Relaxed point defects in Lu2Zr2O7 (C2/m)

Each is one defect in a periodic cell, named by the atoms that it adds and removes. Nearby atoms may have rearranged, and its site needn't be the most stable one. Unless it was free, the lattice is the bulk crystal's, which may come from another functional.

One O vacancy (Lu12O41Zr12, charge -1, atomic moments summing to 0.4 μB), relaxed in HSE06:
65
Lattice="-0.978 9.2741 5.4508 -0.978 -9.2741 5.4508 10.2846 4.637 0.0316" pbc="T T T"
O 4.816 3.027 1.105
O 3.58 -0.048 1.406
O 6.981 4.651 1.478
Zr 1.355 0.052 2.098
Zr 4.799 4.657 2.197
O 9.769 4.938 2.562
O 6.331 0.052 2.732
O 2.999 4.844 2.891
Zr 1.061 -4.708 3.316
Zr 4.449 0.039 3.263
Zr 1.109 4.614 3.276
Zr 7.97 4.673 3.279
O 2.31 0.003 3.991
O 9.163 -0.047 4.047
O 5.785 4.633 4.01
O 9.153 9.251 4.033
O 4.477 -1.622 4.338
O 0.978 6.306 4.306
O 1.072 -3.079 4.397
O 7.879 -2.965 4.357
O 4.509 1.651 4.397
O 7.997 3.023 4.355
O 7.909 6.262 4.432
O 4.501 7.638 4.384
O 1.013 -6.319 4.47
O 1.078 3.124 4.543
Lu 5.864 -2.862 5.449
Lu 2.451 -1.754 5.422
Lu 2.466 1.756 5.443
Lu 2.408 7.497 5.429
Lu 2.446 -7.549 5.49
Lu -0.968 -6.508 5.538
Lu -0.966 -2.917 5.451
Lu -0.979 2.887 5.483
Lu 5.904 2.882 5.467
Lu -0.974 6.399 5.464
Lu 5.869 6.387 5.483
Lu 5.875 12.15 5.488
O 3.851 -2.998 6.523
O 0.431 -1.645 6.496
O 0.417 1.615 6.549
O 7.292 1.624 6.535
O 3.794 6.209 6.513
O 7.255 -1.652 6.581
O 3.884 2.963 6.574
O 0.43 7.578 6.596
O 7.245 7.655 6.574
O 7.281 10.925 6.598
O -0.849 -4.656 6.915
O 2.592 -0.011 6.899
O -0.856 4.62 6.936
O 6.002 4.635 6.944
Zr 0.386 -0.03 7.614
Zr 3.804 4.603 7.646
Zr 7.255 -0.006 7.655
Zr 7.222 9.277 7.686
O 8.781 4.609 8.088
O 5.386 0.018 8.171
O 1.952 4.503 8.23
Zr 3.527 -0.007 8.737
Zr 6.967 4.641 8.767
O 1.358 -0.023 9.411
O 4.758 4.632 9.471
O 6.92 2.992 9.843
O 3.517 1.609 9.862

One O vacancy (Lu12O41Zr12, charge -2), relaxed in HSE06:
65
Lattice="-0.978 9.2741 5.4508 -0.978 -9.2741 5.4508 10.2846 4.637 0.0316" pbc="T T T"
O 4.822 3.053 1.115
O 3.485 0.025 1.452
O 7.015 4.672 1.456
Zr 4.853 4.706 2.21
Zr 1.123 -0.077 2.318
O 6.293 -0.105 2.618
O 2.968 4.8 2.707
Zr 8.24 4.6 3.189
Zr 1.107 4.665 3.243
Zr 1.045 -4.775 3.322
Zr 4.439 -0.015 3.255
O -0.281 -0.883 3.65
O 2.325 0.041 4.044
O 9.179 0.054 3.971
O 7.641 2.848 4.047
O 9.172 9.296 3.989
O 5.651 4.712 4.053
O 4.426 -1.696 4.292
O 1.021 6.328 4.334
O 7.893 -2.976 4.375
O 4.515 1.594 4.388
O 8 6.15 4.4
O 4.527 7.714 4.422
O 0.943 -6.384 4.491
O 1.217 -3.206 4.46
O 1.12 3.119 4.463
Lu 9.354 2.016 5.128
Lu -0.956 2.885 5.404
Lu 5.898 2.922 5.381
Lu 2.448 -7.527 5.522
Lu 5.877 -2.839 5.455
Lu 2.45 -1.753 5.459
Lu 2.47 1.772 5.461
Lu 5.893 6.392 5.456
Lu 2.395 7.563 5.46
Lu 9.284 11.035 5.47
Lu 5.873 12.192 5.48
Lu 9.261 -1.872 5.67
O 7.135 -1.382 6.394
O 0.43 -1.609 6.508
O 0.426 1.649 6.548
O 7.418 1.844 6.514
O 3.884 3.004 6.536
O 3.766 6.251 6.517
O 7.311 7.649 6.515
O 0.343 7.673 6.549
O 7.252 10.881 6.507
O 3.912 -2.892 6.604
O -0.853 -4.67 6.915
O 2.606 0.022 6.937
O -0.837 4.631 6.905
O 6 4.683 6.93
Zr 0.401 0.002 7.624
Zr 7.307 0.184 7.565
Zr 3.787 4.627 7.629
Zr 7.212 9.274 7.64
O 5.437 0.199 8.198
O 1.934 4.404 8.182
O 8.814 4.659 8.177
Zr 3.579 0.047 8.746
Zr 6.959 4.654 8.743
O 1.354 0.012 9.446
O 4.747 4.651 9.447
O 6.909 2.991 9.794
O 3.486 1.662 9.863

One O vacancy (Lu12O41Zr12, charge -3, atomic moments summing to 0.3 μB), relaxed in HSE06:
65
Lattice="-0.978 9.2741 5.4508 -0.978 -9.2741 5.4508 10.2846 4.637 0.0316" pbc="T T T"
O 4.826 3.041 1.125
O 3.503 0.004 1.44
O 7.017 4.669 1.469
Zr 4.834 4.701 2.215
Zr 1.168 -0.079 2.276
O 6.298 -0.078 2.604
O 2.938 4.885 2.605
Zr 8.302 4.683 3.133
Zr 4.443 0.009 3.248
Zr 1.116 4.654 3.237
Zr 1.014 -4.777 3.35
O -0.258 -0.902 3.562
O 9.176 0.192 3.895
O 2.353 0.025 4.044
O 9.168 9.295 3.992
O 7.645 3.003 4.084
O 5.514 4.719 4.093
O 0.99 6.402 4.222
O 4.457 -1.667 4.298
O 7.886 -2.949 4.382
O 4.523 1.627 4.368
O 7.948 6.183 4.37
O 4.534 7.739 4.444
O 0.875 -6.369 4.547
O 1.244 -3.198 4.453
O 1.22 3.368 4.726
Lu 9.344 2.059 5.074
Lu 2.463 1.783 5.433
Lu -0.945 2.889 5.394
Lu 5.895 2.937 5.398
Lu -0.972 6.411 5.427
Lu 2.376 7.548 5.445
Lu 2.414 -7.528 5.53
Lu 5.873 -2.843 5.452
Lu 2.468 -1.753 5.458
Lu 5.875 6.384 5.461
Lu 5.871 12.191 5.478
Lu -0.995 -6.725 5.85
O 7.416 1.778 6.447
O 0.434 -1.615 6.472
O 7.138 -1.505 6.518
O 0.408 1.575 6.472
O 3.722 6.2 6.505
O 7.323 7.618 6.519
O 7.259 10.882 6.48
O 3.931 -2.896 6.597
O 3.898 2.944 6.587
O 0.427 7.549 6.603
O -0.876 -4.737 6.926
O 2.608 0.015 6.935
O -0.834 4.609 6.898
O 5.988 4.681 6.952
Zr 0.396 -0.027 7.608
Zr 7.325 0.147 7.561
Zr 3.761 4.589 7.641
Zr 7.221 9.272 7.605
O 8.793 4.658 8.099
O 5.438 0.203 8.185
O 1.927 4.326 8.252
Zr 3.581 0.061 8.744
Zr 6.968 4.677 8.765
O 1.351 0.024 9.431
O 4.74 4.653 9.455
O 6.907 2.989 9.775
O 3.486 1.671 9.863

One O vacancy (Lu12O41Zr12, charge -4), relaxed in HSE06:
65
Lattice="-0.978 9.2741 5.4508 -0.978 -9.2741 5.4508 10.2846 4.637 0.0316" pbc="T T T"
O 4.817 3.039 1.116
O 3.524 -0.001 1.434
O 7.005 4.662 1.49
Zr 4.817 4.691 2.222
Zr 1.183 -0.084 2.271
O 6.31 -0.069 2.599
O 2.914 4.892 2.568
Zr 8.357 4.728 3.105
Zr 4.45 0.007 3.247
Zr 1.114 4.621 3.256
Zr 1.011 -4.772 3.353
O -0.249 -0.959 3.507
O 9.173 0.226 3.877
O 2.381 -0.008 4.044
O 9.166 9.309 4
O 7.651 3.086 4.124
O 5.427 4.71 4.12
O 0.972 6.432 4.186
O 4.484 -1.664 4.311
O 4.532 1.639 4.347
O 7.874 -2.916 4.37
O 7.89 6.188 4.364
O 4.53 7.738 4.44
O 1.254 -3.206 4.47
O 0.855 -6.362 4.553
O 1.292 3.558 4.913
Lu 9.337 2.07 5.063
Lu -0.938 2.884 5.35
Lu 2.43 1.813 5.367
Lu 5.889 2.942 5.406
Lu -0.949 6.439 5.434
Lu 2.364 7.537 5.437
Lu 2.391 -7.537 5.523
Lu 5.878 -2.853 5.464
Lu 2.477 -1.752 5.46
Lu 5.867 6.377 5.462
Lu 5.869 12.19 5.478
Lu -0.993 -6.79 5.914
O 0.404 1.559 6.42
O 7.4 1.745 6.423
O 0.435 -1.603 6.451
O 3.712 6.192 6.514
O 7.326 7.621 6.501
O 7.262 10.892 6.478
O 3.932 -2.898 6.609
O 7.142 -1.555 6.566
O 3.892 2.925 6.589
O 0.486 7.483 6.659
O -0.883 -4.737 6.924
O 2.606 0.022 6.924
O -0.837 4.608 6.901
O 5.988 4.679 6.973
Zr 0.394 -0.021 7.589
Zr 7.34 0.129 7.563
Zr 3.758 4.571 7.64
Zr 7.235 9.272 7.587
O 8.783 4.664 8.051
O 5.437 0.174 8.17
O 1.94 4.31 8.303
Zr 3.58 0.059 8.733
Zr 6.983 4.681 8.793
O 1.351 0.028 9.414
O 4.741 4.651 9.465
O 6.885 2.954 9.735
O 3.496 1.662 9.862

N in place of one O atom (Lu12NO41Zr12, charge +3, atomic moments summing to 1.5 μB), loosely relaxed in r2SCAN:
66
Lattice="-0.978 9.2741 5.4508 -0.978 -9.2741 5.4508 10.2846 4.637 0.0316" pbc="T T T"
O 1.391 1.658 1.04
O 4.799 3.103 1.055
O 3.551 -0.058 1.409
O 7.044 4.665 1.454
Zr 1.398 0.051 2.105
Zr 4.801 4.687 2.235
Zr 4.859 -0.893 2.697
O 2.986 4.601 2.918
O -0.309 0.068 3.005
O 6.445 0.117 3.011
Zr 1.074 4.576 3.291
Zr 8.03 4.647 3.265
O 9.337 0.059 4.01
O 3.765 0.88 4.04
O 5.823 4.608 4.017
O 9.128 9.281 4.014
N 2.61 0.385 4.087
O 1.37 -3.021 4.276
O 4.399 -1.836 4.322
O 0.988 6.256 4.312
O 7.875 6.314 4.349
O 1.14 -6.235 4.354
O 7.898 -2.992 4.388
O 8.015 3.017 4.379
O 4.393 7.556 4.371
O 0.982 3.02 4.54
Lu 2.347 7.517 5.313
Lu -0.955 -6.346 5.404
Lu 5.949 6.466 5.365
Lu 9.245 11.072 5.412
Lu 2.475 -7.491 5.461
Lu -0.882 -2.874 5.452
Lu 6.099 3.015 5.544
Lu 9.191 7.582 5.482
Lu 5.833 12.164 5.47
Lu 5.912 -2.867 5.554
Lu 2.52 -1.723 5.569
Lu 2.112 2.296 6.161
O 4.095 3.085 6.383
O 0.346 7.731 6.425
O 0.51 -1.618 6.482
O 7.327 -1.614 6.54
O 7.155 7.81 6.515
O 7.397 1.7 6.578
O 7.268 11.051 6.633
O 3.896 -2.85 6.719
O 0.118 1.763 6.828
O -0.79 -4.647 6.886
O 2.486 0.207 6.948
O -0.875 4.723 6.879
O 6.016 4.779 6.886
O 3.872 6.651 6.909
Zr 7.249 0.029 7.636
O 1.951 4.119 7.602
Zr 3.878 4.689 7.595
Zr 0.306 -0.029 7.668
Zr 7.308 9.412 7.687
O 5.352 -0.037 8.099
O 8.754 4.32 8.219
Zr 0.203 4.613 8.645
Zr 3.52 -0.039 8.724
Zr 6.938 4.635 8.768
O 4.671 4.641 9.42
O 1.279 -0.017 9.466
O 3.491 1.579 9.844
O 6.797 2.973 9.804

N in place of one O atom (Lu12NO41Zr12, charge +1), loosely relaxed in r2SCAN:
66
Lattice="-0.978 9.2741 5.4508 -0.978 -9.2741 5.4508 10.2846 4.637 0.0316" pbc="T T T"
O 4.801 3.136 1.022
O 1.446 1.719 1.081
O 3.596 -0.012 1.299
O 7.04 4.646 1.474
Zr 1.433 0.092 2.169
Zr 4.812 4.717 2.215
Zr 8.196 0.089 2.272
O -0.385 0.094 2.872
O 2.976 4.67 2.854
Zr 4.578 -0.562 2.988
O 6.378 0.17 3.059
Zr 1.112 -4.622 3.242
Zr 1.075 4.641 3.279
Zr 7.998 4.675 3.301
O 9.225 0.046 4.05
N 2.589 0.084 4.004
O 5.783 4.616 4.028
O 9.135 9.305 4.043
O 3.809 0.998 4.123
O 4.442 -2.056 4.239
O 1.065 -6.271 4.315
O 4.439 7.55 4.34
O 1.165 -2.993 4.362
O 7.945 -3.029 4.414
O 0.971 3.011 4.387
O 7.976 3.048 4.421
O 0.997 6.287 4.365
O 7.87 6.329 4.396
Lu 2.476 -7.473 5.427
Lu -0.954 -6.359 5.434
Lu 2.415 7.522 5.386
Lu -0.91 -2.853 5.461
Lu 5.94 -2.915 5.517
Lu 2.52 -1.739 5.498
Lu 5.999 2.983 5.53
Lu 5.901 6.451 5.456
Lu 9.252 7.573 5.498
Lu 9.297 11.067 5.51
Lu 5.862 12.16 5.467
Lu 2.326 1.856 5.578
O 3.927 3.124 6.316
O 0.5 -1.642 6.537
O 7.302 -1.599 6.541
O 0.341 1.688 6.593
O 7.336 1.713 6.598
O 0.419 7.681 6.554
O 7.178 7.743 6.582
O 7.248 10.993 6.637
O 3.945 -2.839 6.702
O 3.889 6.576 6.803
O -0.815 -4.617 6.893
O 2.567 0.073 6.935
O -0.899 4.681 6.912
O 6.029 4.685 6.882
Zr 0.377 0.001 7.632
Zr 3.829 4.724 7.611
Zr 7.256 0.037 7.655
O 1.94 4.474 7.92
O 5.372 0.037 8.123
O 8.786 4.51 8.141
Zr 3.531 -0.041 8.735
Zr 6.958 4.616 8.759
O 1.324 -0.002 9.442
O 4.756 4.595 9.422
O 3.523 1.587 9.857
O 6.905 2.986 9.856

N in place of one O atom (Lu12NO41Zr12, atomic moments summing to 0.7 μB), loosely relaxed in r2SCAN:
66
Lattice="-0.978 9.2741 5.4508 -0.978 -9.2741 5.4508 10.2846 4.637 0.0316" pbc="T T T"
O 1.396 1.667 1.066
O 4.835 2.992 1.11
O 3.554 -0.002 1.437
O 7.023 4.638 1.464
Zr 1.365 -0.007 2.112
Zr 4.816 4.636 2.203
O 6.351 0 2.725
O 2.949 4.656 2.727
O -0.435 0.008 2.849
Zr 1.075 -4.648 3.262
Zr 4.502 0.018 3.271
Zr 1.084 4.633 3.263
Zr 7.949 4.634 3.302
N 2.27 -0.011 4.046
O 9.16 0.003 4.026
O 5.757 4.636 4.032
O 9.172 9.265 4.027
O 1.043 -6.304 4.328
O 1.044 6.29 4.331
O 1.056 -3.047 4.413
O 7.894 -2.978 4.372
O 4.463 -1.615 4.384
O 4.482 1.659 4.37
O 1.058 3.014 4.391
O 7.904 2.976 4.374
O 7.904 6.283 4.388
O 4.472 7.616 4.37
Lu -0.977 -2.879 5.449
Lu -0.975 2.876 5.446
Lu 2.449 7.5 5.446
Lu 2.45 -7.504 5.452
Lu 5.871 -2.866 5.466
Lu 2.43 -1.788 5.504
Lu 9.3 -1.752 5.461
Lu 2.454 1.783 5.493
Lu 5.887 2.875 5.474
Lu 5.878 6.397 5.468
Lu 9.297 11.022 5.452
Lu 5.878 12.158 5.469
O 0.407 -1.632 6.547
O 0.413 7.603 6.509
O 3.887 -2.99 6.571
O 7.284 -1.653 6.562
O 7.287 1.648 6.57
O 0.421 1.655 6.556
O 3.89 2.977 6.581
O 3.853 6.281 6.553
O 7.274 7.632 6.561
O 7.278 10.928 6.56
O -0.84 -4.643 6.883
O 2.578 0 6.939
O -0.859 4.638 6.883
O 6.023 4.642 6.911
Zr 0.397 0.01 7.649
Zr 7.252 -0.005 7.65
Zr 3.825 4.636 7.646
Zr 7.249 9.279 7.645
O 1.952 4.624 8.145
O -1.462 0.012 8.204
O 5.395 -0.003 8.204
Zr 3.533 0.001 8.747
Zr 6.954 4.644 8.743
O 1.337 0.002 9.482
O 4.755 4.647 9.481
O 3.497 1.656 9.828
O 6.917 2.991 9.827

N in place of one O atom (Lu12NO41Zr12, charge +2, atomic moments summing to 0.8 μB), loosely relaxed in r2SCAN:
66
Lattice="-0.978 9.2741 5.4508 -0.978 -9.2741 5.4508 10.2846 4.637 0.0316" pbc="T T T"
O 4.817 3.101 1.04
O 1.39 1.687 1.061
O 3.542 -0.003 1.319
O 7.055 4.645 1.471
Zr 1.421 0.058 2.121
Zr 4.82 4.673 2.241
Zr 4.686 -0.799 2.803
O 2.99 4.591 2.883
O -0.323 0.013 2.986
O 6.392 0.045 2.966
Zr 1.12 -4.611 3.243
Zr 1.079 4.614 3.265
Zr 8.031 4.649 3.288
O 9.238 0.062 4.031
N 2.611 0.22 4.029
O 5.813 4.625 4.036
O 9.153 9.289 4.034
O 3.814 0.865 4.079
O 1.078 -6.248 4.329
O 1 6.27 4.338
O 1.188 -2.991 4.378
O 7.896 -3.002 4.417
O 4.387 -1.939 4.358
O 0.987 2.981 4.376
O 7.961 3.022 4.407
O 7.91 6.317 4.371
O 4.414 7.547 4.389
Lu 2.375 7.53 5.343
Lu 2.468 -7.469 5.436
Lu -0.972 -6.345 5.417
Lu 5.972 6.471 5.401
Lu -0.91 -2.851 5.46
Lu 9.279 7.57 5.495
Lu 9.268 11.057 5.457
Lu 5.852 12.161 5.452
Lu 5.919 -2.894 5.555
Lu 2.505 -1.766 5.578
Lu 2.322 1.902 5.643
Lu 6.028 3.02 5.558
O 3.955 3.139 6.33
O 7.3 -1.596 6.55
O 0.373 7.707 6.476
O 0.479 -1.631 6.56
O 0.377 1.73 6.636
O 7.334 1.728 6.624
O 7.231 7.74 6.554
O 7.248 10.996 6.606
O 3.903 -2.873 6.743
O -0.816 -4.618 6.882
O 2.573 0.073 6.934
O -0.884 4.7 6.901
O 5.998 4.762 6.876
O 3.853 6.718 6.95
Zr 0.359 0.021 7.643
Zr 3.825 4.741 7.61
Zr 7.253 0.039 7.66
Zr 7.264 9.364 7.688
O 1.932 4.512 7.852
O 8.757 4.595 8.107
O 5.384 -0.027 8.201
Zr 3.528 -0.05 8.748
Zr 6.941 4.655 8.756
O 4.71 4.622 9.416
O 1.304 -0.006 9.45
O 3.498 1.593 9.84
O 6.883 3.005 9.821

One interstitial Ag atom (AgLu12O42Zr12, charge +1), relaxed in r2SCAN:
67
Lattice="-0.978 9.2741 5.4508 -0.978 -9.2741 5.4508 10.2846 4.637 0.0316" pbc="T T T"
O 1.387 1.625 1.08
O 4.798 3.017 1.095
O 3.553 -0.016 1.427
O 6.953 4.659 1.458
Zr 1.358 -0.022 2.168
Zr 4.782 4.653 2.202
O 9.766 4.525 2.684
O 6.342 -0.035 2.76
O 2.942 4.687 2.842
Zr 1.061 4.605 3.247
Zr 1.074 -4.658 3.262
Zr 4.477 0.009 3.272
Zr 7.919 4.619 3.274
O 2.285 0.026 4.002
O 9.166 -0.011 4.014
O 5.738 4.629 4.03
O 9.114 9.27 4.053
O 7.805 -2.836 4.34
O 7.867 2.95 4.349
O 1.003 2.964 4.316
O 0.952 6.341 4.271
O 1.041 -6.296 4.354
O 1.053 -3.008 4.372
O 4.42 -1.625 4.386
O 4.472 1.661 4.356
O 7.908 6.263 4.368
O 4.488 7.66 4.356
Lu 9.321 1.748 5.371
Lu 2.449 1.797 5.428
Lu 5.863 6.399 5.445
Lu 2.436 7.519 5.427
Lu 2.441 -7.514 5.457
Lu 5.824 -2.836 5.489
Lu 9.306 -1.766 5.47
Lu 2.424 -1.734 5.454
Lu 5.87 2.878 5.464
Lu 9.271 7.523 5.47
Lu 5.851 12.182 5.468
Lu 9.249 11.039 5.573
O 0.309 -1.527 6.501
O 3.855 2.999 6.542
O 3.825 6.263 6.497
O 7.226 10.908 6.549
O 3.803 -2.963 6.576
O 7.29 -1.703 6.613
O 7.33 1.672 6.612
O 0.453 1.783 6.571
O 0.451 7.576 6.554
O 7.26 7.615 6.552
O -0.83 -4.662 6.859
O 2.537 0.033 6.887
O -0.875 4.637 6.895
O 6.02 4.651 6.914
Zr 0.411 0.137 7.616
Zr 3.806 4.644 7.625
Zr 7.228 -0.052 7.662
Zr 7.213 9.252 7.65
O 5.344 0.05 8.047
Ag 8.76 2.533 8.184
O 1.95 4.634 8.161
O -1.468 0.223 8.258
Zr 3.515 0.025 8.716
Zr 6.886 4.782 8.764
O 1.333 0.017 9.443
O 4.752 4.679 9.474
O 3.499 1.662 9.817
O 6.963 3.107 9.87

One interstitial Ag atom (AgLu12O42Zr12, charge +3), loosely relaxed in r2SCAN:
67
Lattice="-0.978 9.2741 5.4508 -0.978 -9.2741 5.4508 10.2846 4.637 0.0316" pbc="T T T"
O 4.845 2.959 0.943
O 1.334 1.686 1.143
O 3.512 0.022 1.48
O 6.985 4.611 1.476
Zr 4.767 4.611 2.115
Zr 1.333 0.001 2.223
O 2.843 4.522 2.392
O 6.351 0.2 2.732
O -0.502 -0.088 2.826
Zr 1.067 -4.674 3.223
Zr 1.097 4.646 3.248
Zr 4.497 0.043 3.282
Zr 7.916 4.63 3.323
O 9.174 0.025 4.017
O 5.692 4.657 3.962
O 9.226 9.227 4.044
O 2.296 0.01 4.051
O 0.976 -6.327 4.313
O 1.082 -3.007 4.319
O 4.372 1.735 4.341
O 4.357 7.386 4.32
O 7.891 -2.971 4.367
O 4.507 -1.61 4.376
O 1.107 3.045 4.409
O 1.103 6.259 4.359
O 7.886 6.299 4.37
O 7.882 3.002 4.539
Lu 5.83 2.951 5.313
Lu -0.83 -2.843 5.352
Lu 2.481 -1.777 5.431
Lu 9.271 -1.744 5.441
Lu 2.285 -7.483 5.541
Lu 5.87 -2.885 5.47
Lu 2.418 1.739 5.463
Lu -0.974 2.861 5.47
Lu 5.898 6.401 5.484
Lu 9.302 11.039 5.451
Lu 5.915 12.179 5.531
Lu 2.401 7.49 5.555
O 0.474 -1.635 6.544
O 0.412 1.582 6.54
O 0.378 7.655 6.53
O 3.882 -2.965 6.577
O 7.267 7.644 6.575
O 7.338 10.974 6.572
O 7.284 -1.768 6.66
O 3.944 2.949 6.707
O 3.889 6.401 6.674
O 6.666 1.543 6.772
O -1.019 -4.498 6.875
O 2.653 -0.06 6.935
O -0.85 4.64 6.862
O 6.016 4.65 6.893
Zr 7.236 9.306 7.644
Zr 7.305 -0.166 7.73
Zr 0.387 -0.019 7.664
Zr 3.819 4.755 7.714
Ag 5.105 1.806 8.024
O 1.942 4.588 8.078
O -1.416 -0.098 8.338
O 5.473 -0.108 8.687
Zr 6.968 4.661 8.723
Zr 3.398 -0.245 8.778
O 1.437 0.048 9.528
O 3.712 1.731 9.462
O 4.768 4.666 9.499
O 6.834 2.899 9.685

One interstitial Ag atom (AgLu12O42Zr12, charge -3), relaxed in r2SCAN:
67
Lattice="-0.978 9.2741 5.4508 -0.978 -9.2741 5.4508 10.2846 4.637 0.0316" pbc="T T T"
O 4.755 3.107 1.027
O 1.373 1.603 1.073
O 3.547 0.05 1.468
O 7.025 4.553 1.452
Zr 1.409 -0.044 2.194
Zr 4.59 4.674 2.243
O 9.796 4.5 2.692
O 6.413 -0.164 2.849
Zr 1.358 4.737 3.166
Zr 1.104 -4.665 3.277
Zr 4.497 -0.431 3.268
Zr 7.931 4.517 3.27
O 2.325 -0.085 3.997
O 9.199 -0.025 4.009
O 5.849 4.536 4.013
O 9.198 9.293 4.065
O 1.021 2.934 4.167
O 0.974 6.427 4.171
O 1.025 -6.343 4.334
O 7.916 2.835 4.308
O 1.083 -3.039 4.396
O 8.005 6.187 4.385
O 7.896 -2.968 4.451
O 4.629 1.245 4.492
O 4.595 7.746 4.642
O 4.335 -1.848 4.653
Ag 3.479 4.634 4.847
Lu 2.532 1.742 5.328
Lu -0.938 -2.903 5.448
Lu 5.837 2.74 5.437
Lu -0.87 2.888 5.375
Lu 6.025 6.345 5.416
Lu -0.927 6.398 5.407
Lu 5.862 12.173 5.435
Lu 2.446 -7.545 5.476
Lu -0.962 -6.392 5.471
Lu 5.9 -2.91 5.633
Lu 2.531 7.389 5.554
Lu 2.434 -2.011 5.827
O 0.285 -1.478 6.479
O 0.54 1.723 6.528
O 7.367 7.624 6.525
O 7.239 10.884 6.522
O 7.307 -1.638 6.642
O 7.327 1.704 6.627
O 3.92 2.971 6.575
O 0.485 7.547 6.578
O -0.846 -4.649 6.874
O -0.797 4.649 6.88
O 6.016 4.75 6.944
O 2.586 -0.064 6.965
O 4.139 -2.764 7.054
O 1.774 -3.917 7.154
O 3.665 6.89 7.424
Zr 3.791 4.866 7.627
Zr 7.249 9.253 7.639
Zr 7.321 0.035 7.701
Zr 0.41 0.093 7.655
O -1.465 0.216 8.201
O 5.449 0.073 8.28
O 2.001 4.463 8.261
Zr 3.569 -0.037 8.785
Zr 6.941 4.687 8.77
O 1.366 -0.039 9.48
O 4.801 4.666 9.496
O 6.966 3.012 9.834
O 3.493 1.616 9.857

One interstitial Ag atom (AgLu12O42Zr12, charge -2, atomic moments summing to 0.6 μB), relaxed in r2SCAN:
67
Lattice="-0.978 9.2741 5.4508 -0.978 -9.2741 5.4508 10.2846 4.637 0.0316" pbc="T T T"
O 1.393 1.551 0.997
O 4.847 2.93 1.148
O 3.584 -0.006 1.449
O 6.937 4.674 1.543
Zr 1.373 -0.041 2.158
Zr 4.767 4.581 2.23
O 6.378 0.064 2.745
O -0.465 -0.142 2.788
O 2.925 4.529 2.858
Zr 1.139 -4.575 3.263
Zr 4.516 0.051 3.299
Zr 1.022 4.66 3.258
Zr 7.949 4.691 3.326
O 2.315 0.059 3.984
O 9.234 0.053 4.013
O 9.137 9.302 4.001
O 5.751 4.668 4.05
O 1.05 -2.914 4.338
O 7.832 -2.689 4.252
O 0.972 2.975 4.308
O 1.036 6.325 4.33
O 4.53 7.682 4.325
O 1.13 -6.222 4.367
O 4.477 -1.546 4.446
O 4.49 1.707 4.374
O 7.931 6.349 4.374
O 7.922 3.124 4.542
Lu 2.503 -7.556 5.407
Lu -0.931 -6.383 5.429
Lu -0.976 -2.881 5.437
Lu 2.432 1.837 5.421
Lu 2.486 7.532 5.43
Lu 2.451 -1.71 5.463
Lu -0.97 2.931 5.451
Lu 5.9 6.446 5.454
Lu 9.3 11.097 5.473
Lu 5.868 12.226 5.495
Lu 5.887 2.894 5.555
Lu 5.834 -2.728 5.684
O 7.2 1.219 6.204
O 3.731 3.255 6.341
O 3.676 -3.159 6.456
O 7.3 7.691 6.532
O 0.433 -1.629 6.569
O 0.435 1.71 6.565
O 3.898 6.382 6.588
O 0.505 7.539 6.597
O 7.267 10.926 6.557
O 7.599 -1.974 6.779
O -0.807 -4.624 6.864
O 2.605 0.085 6.881
O -0.804 4.678 6.888
O 6.071 4.822 6.902
O 5.258 -0.967 7.409
Zr 7.129 -0.204 7.603
Zr 0.404 0.037 7.651
Zr 3.916 4.712 7.68
Zr 7.263 9.294 7.663
O 2.036 4.716 8.238
O 8.799 4.695 8.175
Ag 5.734 2.085 8.416
Zr 3.799 -0.045 8.575
Zr 6.941 4.808 8.826
O 1.311 -0.018 9.46
O 4.74 4.837 9.605
O 3.496 1.578 9.84
O 7.136 3.496 10.323

One interstitial Ag atom (AgLu12O42Zr12, atomic moments summing to 0.6 μB), relaxed in r2SCAN:
67
Lattice="-0.978 9.2741 5.4508 -0.978 -9.2741 5.4508 10.2846 4.637 0.0316" pbc="T T T"
O 1.415 1.656 1.099
O 4.842 2.972 1.129
O 3.566 -0.006 1.446
O 6.99 4.635 1.457
Zr 1.379 -0.002 2.176
Zr 4.812 4.628 2.205
O 6.361 -0.102 2.692
O 9.777 4.624 2.664
O 2.962 4.589 2.78
Zr 1.092 -4.633 3.262
Zr 4.511 -0.036 3.272
Zr 1.084 4.628 3.263
Zr 7.944 4.636 3.276
O 2.309 -0.005 4.014
O 9.185 -0.005 4.026
O 5.747 4.639 4.047
O 9.182 9.282 4.027
O 7.825 2.835 4.185
O 7.829 6.439 4.183
O 1.042 -2.966 4.334
O 1.035 2.951 4.323
O 1.072 -6.251 4.388
O 7.899 -2.979 4.424
O 4.466 -1.679 4.364
O 4.491 1.604 4.373
O 1.071 6.252 4.386
O 4.497 7.659 4.36
Lu -0.96 -2.846 5.413
Lu 2.458 1.771 5.448
Lu -0.96 2.847 5.413
Lu 5.869 2.845 5.434
Lu 5.872 6.431 5.436
Lu 2.457 -7.507 5.465
Lu -0.962 -6.38 5.454
Lu 5.877 -2.867 5.486
Lu 2.454 -1.774 5.461
Lu -0.962 6.38 5.458
Lu 2.458 7.517 5.451
Lu 5.881 12.137 5.487
Ag 8.364 4.638 6.121
O 7.269 -1.587 6.533
O 3.86 3.026 6.519
O 3.875 6.286 6.538
O 0.444 7.618 6.543
O 7.272 10.863 6.536
O 3.849 -2.997 6.567
O 0.5 -1.725 6.638
O 0.511 1.739 6.64
O 7.325 1.709 6.568
O 7.322 7.574 6.566
O -0.825 -4.614 6.874
O 2.598 0.006 6.893
O -0.824 4.611 6.876
O 6.061 4.636 6.943
Zr 0.453 0.007 7.631
Zr 7.265 0.038 7.645
Zr 3.841 4.65 7.646
Zr 7.259 9.24 7.65
O 5.389 0.113 8.135
O 1.994 4.679 8.219
O -1.383 0.008 8.422
Zr 3.545 0.034 8.725
Zr 6.962 4.636 8.831
O 1.368 0.01 9.471
O 4.787 4.637 9.484
O 3.496 1.68 9.812
O 6.924 2.976 9.871
